Relaxed crystal structures

CdZrBr6 (P-31c), relaxed in r2SCAN+rVV10:
{"group": "P-31c", "cell": {"a": 6.772, "c": 12.474}, "sites": [["Cd", "2a", 0, 0, 0.25], ["Zr", "2c", "1/3", "2/3", 0.25], ["Br", "12i", 0.0204, 0.3485, 0.1258]]}

CdHfCl6 (P-31c), relaxed in r2SCAN+rVV10:
{"group": "P-31c", "cell": {"a": 6.474, "c": 11.673}, "sites": [["Cd", "2a", 0, 0, 0.25], ["Hf", "2c", "1/3", "2/3", 0.25], ["Cl", "12i", 0.0288, 0.3535, 0.1273]]}
